Relaxed surfaces of ZnCoS2 (P-4m2)

Miller indices refer to the conventional cell with roughly a = 3.8 Å, c = 10.6 Å. A slab's termination, or an adsorbate's site, needn't be the most stable one. Unless it was free, the lattice is the bulk crystal's, which may come from another functional.

A (100) slab (12 Co, 24 S and 12 Zn atoms), relaxed in r2SCAN with the first 16 atoms held:
48
Lattice="7.5148 0 0 0 10.6489 0 0 0 23.4133" pbc="T T F"
S 3.719 0 10.767
S 7.477 0 10.767
Zn 1.841 1.369 10.767
Zn 5.598 1.369 10.767
S 3.719 5.324 10.767
S 7.477 5.324 10.767
Co 1.841 6.608 10.767
Co 5.598 6.608 10.767
S 1.831 2.743 12.646
S 5.589 2.743 12.646
Co 3.71 4.041 12.646
Co 7.467 4.041 12.646
S 1.831 7.906 12.646
S 5.589 7.906 12.646
Zn 3.71 9.28 12.646
Zn 7.467 9.28 12.646
S 3.731 10.576 6.846
S 7.489 10.576 6.846
S 3.721 5.27 6.937
S 7.478 5.27 6.937
Zn 1.853 1.018 7.415
Zn 5.61 1.018 7.415
Co 1.849 6.346 7.368
Co 5.606 6.346 7.368
Co 3.706 4.065 8.847
Co 7.463 4.065 8.847
Zn 3.737 9.341 8.8
Zn 7.495 9.341 8.8
S 1.836 2.755 8.88
S 5.594 2.755 8.88
S 1.859 7.95 8.928
S 5.616 7.95 8.928
S 3.697 0.026 14.525
S 7.454 0.026 14.525
S 3.694 5.347 14.5
S 7.452 5.347 14.5
Zn 1.818 1.417 14.613
Zn 5.575 1.417 14.613
Co 1.812 6.635 14.563
Co 5.569 6.635 14.563
Zn 3.694 8.92 15.966
Zn 7.451 8.92 15.966
Co 3.687 3.795 16.111
Co 7.444 3.795 16.111
S 1.802 2.687 16.535
S 5.56 2.687 16.535
S 1.816 7.822 16.509
S 5.573 7.822 16.509

A (114) slab (12 Co, 24 S and 12 Zn atoms), relaxed in r2SCAN with the first 16 atoms held:
48
Lattice="5.3003 0 0 0 15.0636 0 0 0 23.5488" pbc="T T F"
S 2.65 1.821 10.776
Zn 3.975 3.735 10.806
S 2.65 5.644 10.833
S 2.65 13.176 10.833
Co 3.975 15.025 10.799
Zn 3.975 7.554 10.859
S 2.65 9.467 10.89
Co 3.975 11.327 10.867
Zn 1.325 1.851 12.689
S 0 3.76 12.716
Zn 1.325 5.67 12.742
Co 1.325 9.443 12.75
S 0 11.292 12.716
Co 1.325 13.141 12.682
S 0 15.001 12.659
S 0 7.583 12.773
S 2.623 5.607 6.898
S 2.55 9.43 6.91
S 2.582 1.865 6.988
S 2.529 13.227 7.03
Co 3.751 3.73 7.355
Zn 3.636 7.539 7.44
Co 3.69 0.004 7.467
Zn 3.612 11.313 7.51
Zn 1.382 5.611 8.841
Co 1.378 1.825 8.883
S 0.046 3.691 8.923
Zn 1.359 9.441 8.901
S 0.028 7.525 8.958
S 0.012 11.35 9.018
Co 1.345 13.207 8.955
S 0.023 15.054 8.979
S 2.662 13.117 14.531
S 2.678 1.879 14.591
S 2.696 5.713 14.625
S 2.674 9.413 14.57
Co 3.996 11.26 14.594
Zn 4.009 15.027 14.648
Zn 4.032 3.793 14.708
Co 4.028 7.579 14.666
Zn 0.962 13.155 16.039
Zn 0.986 1.865 16.108
Co 1.04 9.4 16.082
Co 1.1 5.674 16.194
S 5.18 11.24 16.519
S 5.231 7.539 16.561
S 5.2 15.038 16.639
S 5.273 3.798 16.65

A (101) slab (12 Co, 24 S and 12 Zn atoms), relaxed in r2SCAN with the first 20 atoms held:
48
Lattice="7.5148 0 0 -3.7384 11.2923 0 0 0 24.2461" pbc="T T F"
Zn -1.898 10.083 10.15
Zn 1.86 10.083 10.15
S 1.85 5.58 10.553
S 5.608 5.58 10.553
Zn -0.029 6.876 11.01
Zn 3.729 6.876 11.01
S -0.038 2.521 11.466
S 3.719 2.521 11.466
Co 1.841 3.731 11.893
Co 5.598 3.731 11.893
S -1.907 10.753 12.379
S 1.85 10.753 12.379
Co -0.048 0.685 12.811
Co 3.71 0.685 12.811
S -0.038 7.542 13.237
S 3.719 7.542 13.237
Zn -1.917 8.832 13.693
Zn 1.841 8.832 13.693
S 1.831 4.33 14.096
S 5.589 4.33 14.096
S -1.887 6.652 6.923
S 1.871 6.652 6.923
Zn -0.011 7.521 7.777
Zn 3.747 7.521 7.777
S -0.035 3.723 8.107
S 3.722 3.723 8.107
Co 1.861 4.882 8.363
Co 5.619 4.882 8.363
S 1.834 0.685 8.835
S 5.592 0.685 8.835
Co -0.063 1.85 9.262
Co 3.694 1.85 9.262
S -0.019 8.784 9.689
S 3.738 8.784 9.689
Co 1.809 2.12 14.227
Co 5.566 2.12 14.227
Zn -0.049 5.587 14.608
Zn 3.708 5.587 14.608
S -0.064 1.304 15.028
S 3.694 1.304 15.028
Co -0.022 10.622 15.945
Co 3.735 10.622 15.945
S -1.904 9.447 15.986
S 1.853 9.447 15.986
Zn -1.917 7.285 16.717
Zn 1.84 7.285 16.717
S -0.038 6.109 16.891
S 3.719 6.109 16.891

A (201) slab (24 Co, 48 S and 24 Zn atoms), relaxed in r2SCAN with the first 36 atoms held:
96
Lattice="7.5148 0 0 -3.7384 21.6266 0 0 0 24.8976" pbc="T T F"
Co 0.048 8.139 10.487
Co 3.805 8.139 10.487
S 0.057 17.689 10.71
S 3.814 17.689 10.71
Co -1.822 16.425 10.933
Co 1.936 16.425 10.933
S 1.926 4.333 11.159
S 5.684 4.333 11.159
Zn 0.048 2.98 11.397
Zn 3.805 2.98 11.397
S 0.057 12.445 11.635
S 3.814 12.445 11.635
Zn -1.822 11.097 11.873
Zn 1.936 11.097 11.873
S -1.812 20.557 12.112
S 1.945 20.557 12.112
Co 0.067 19.279 12.337
Co 3.824 19.279 12.337
S 0.057 7.202 12.56
S 3.814 7.202 12.56
Co 1.936 5.938 12.783
Co 5.693 5.938 12.783
S -1.812 15.473 13.009
S 1.945 15.473 13.009
Zn 0.067 14.12 13.248
Zn 3.824 14.12 13.248
S 0.057 1.958 13.485
S 3.814 1.958 13.485
Zn 1.936 0.61 13.723
Zn 5.693 0.61 13.723
S 1.945 10.071 13.962
S 5.703 10.071 13.962
Co 0.067 8.792 14.187
Co 3.824 8.792 14.187
S 0.076 18.342 14.41
S 3.833 18.342 14.41
S 0.066 17.134 6.953
S 3.823 17.134 6.953
S 1.893 3.827 7.407
S 5.65 3.827 7.407
Co -1.821 16.207 7.599
Co 1.937 16.207 7.599
S 0.049 11.843 7.762
S 3.806 11.843 7.762
Zn 0.016 2.836 8.105
Zn 3.773 2.836 8.105
S -1.825 19.881 8.334
S 1.932 19.881 8.334
Zn -1.829 10.863 8.506
Zn 1.928 10.863 8.506
Co 0.057 18.675 8.623
Co 3.815 18.675 8.623
S 0.034 6.585 8.91
S 3.791 6.585 8.91
Co 1.896 5.378 9.091
Co 5.654 5.378 9.091
S -1.834 14.801 9.354
S 1.924 14.801 9.354
Zn 0.044 13.406 9.452
Zn 3.801 13.406 9.452
S 0.037 1.282 9.792
S 3.794 1.282 9.792
Zn -1.821 21.515 9.911
Zn 1.936 21.515 9.911
S 1.927 9.421 10.264
S 5.685 9.421 10.264
Co -1.798 17.061 14.669
Co 1.959 17.061 14.669
S 1.921 4.934 14.825
S 5.678 4.934 14.825
Zn 0.044 3.624 15.162
Zn 3.801 3.624 15.162
S 0.079 13.078 15.343
S 3.836 13.078 15.343
Co 1.945 7.064 15.453
Co 5.703 7.064 15.453
Zn -1.799 11.72 15.661
Zn 1.958 11.72 15.661
Co 0.078 20.064 15.764
Co 3.835 20.064 15.764
S -1.796 21.258 15.916
S 1.961 21.258 15.916
S 0.061 7.864 16.305
S 3.819 7.864 16.305
Zn 0.078 15.053 16.448
Zn 3.835 15.053 16.448
S -1.802 16.236 16.794
S 1.955 16.236 16.794
Zn 1.932 1.649 16.994
Zn 5.69 1.649 16.994
S 0.053 2.778 17.347
S 3.811 2.778 17.347
Co 0.063 9.715 17.538
Co 3.82 9.715 17.538
S -1.814 10.847 17.794
S 1.943 10.847 17.794

A (201) slab (24 Co, 48 S and 24 Zn atoms, net moment 1 μB), relaxed in r2SCAN with the first 36 atoms held:
96
Lattice="7.5148 0 0 -3.7384 21.6266 0 0 0 24.8976" pbc="T T F"
Co 0.048 8.139 10.487
Co 3.805 8.139 10.487
S 0.057 17.689 10.71
S 3.814 17.689 10.71
Co -1.822 16.425 10.933
Co 1.936 16.425 10.933
S 1.926 4.333 11.159
S 5.684 4.333 11.159
Zn 0.048 2.98 11.397
Zn 3.805 2.98 11.397
S 0.057 12.445 11.635
S 3.814 12.445 11.635
Zn -1.822 11.097 11.873
Zn 1.936 11.097 11.873
S -1.812 20.557 12.112
S 1.945 20.557 12.112
Co 0.067 19.279 12.337
Co 3.824 19.279 12.337
S 0.057 7.202 12.56
S 3.814 7.202 12.56
Co 1.936 5.938 12.783
Co 5.693 5.938 12.783
S -1.812 15.473 13.009
S 1.945 15.473 13.009
Zn 0.067 14.12 13.248
Zn 3.824 14.12 13.248
S 0.057 1.958 13.485
S 3.814 1.958 13.485
Zn 1.936 0.61 13.723
Zn 5.693 0.61 13.723
S 1.945 10.071 13.962
S 5.703 10.071 13.962
Co 0.067 8.792 14.187
Co 3.824 8.792 14.187
S 0.076 18.342 14.41
S 3.833 18.342 14.41
S 0.058 17.12 6.968
S 3.816 17.119 6.972
S 1.894 3.83 7.407
S 5.655 3.83 7.404
Co -1.826 16.165 7.585
Co 1.93 16.165 7.584
S 0.047 11.841 7.76
S 3.804 11.841 7.759
Zn 0.016 2.834 8.103
Zn 3.777 2.841 8.104
S -1.818 19.884 8.354
S 1.939 19.883 8.355
Zn -1.832 10.863 8.504
Zn 1.926 10.862 8.505
Co 0.07 18.676 8.62
Co 3.828 18.679 8.623
S 0.035 6.587 8.906
S 3.789 6.574 8.92
Co 1.888 5.376 9.091
Co 5.653 5.372 9.094
S -1.837 14.792 9.359
S 1.921 14.792 9.359
Zn 0.041 13.4 9.457
Zn 3.798 13.4 9.456
S 0.037 1.286 9.79
S 3.795 1.288 9.788
Zn -1.82 21.526 9.927
Zn 1.935 21.526 9.927
S 1.927 9.42 10.262
S 5.684 9.42 10.261
Co -1.802 17.064 14.673
Co 1.963 17.065 14.664
S 5.684 4.911 14.808
S 1.911 4.963 14.833
Zn 0.067 3.618 15.172
Zn 3.774 3.634 15.159
Co 1.917 7.149 15.309
S 0.066 13.081 15.343
S 3.834 13.075 15.344
Co 5.653 7.015 15.503
Zn 1.946 11.731 15.649
Zn -1.803 11.713 15.67
Co 0.074 20.082 15.756
Co 3.847 20.055 15.77
S -1.799 21.273 15.914
S 1.97 21.255 15.907
S 0.028 7.854 16.288
S 3.783 7.859 16.31
Zn 0.077 15.059 16.447
Zn 3.831 15.054 16.449
S -1.805 16.235 16.797
S 1.954 16.238 16.793
Zn 5.683 1.643 16.982
Zn 1.94 1.657 17
S 0.05 2.773 17.349
S 3.816 2.796 17.342
Co 0.036 9.734 17.476
Co 3.788 9.697 17.56
S -1.842 10.825 17.806
S 1.917 10.848 17.773
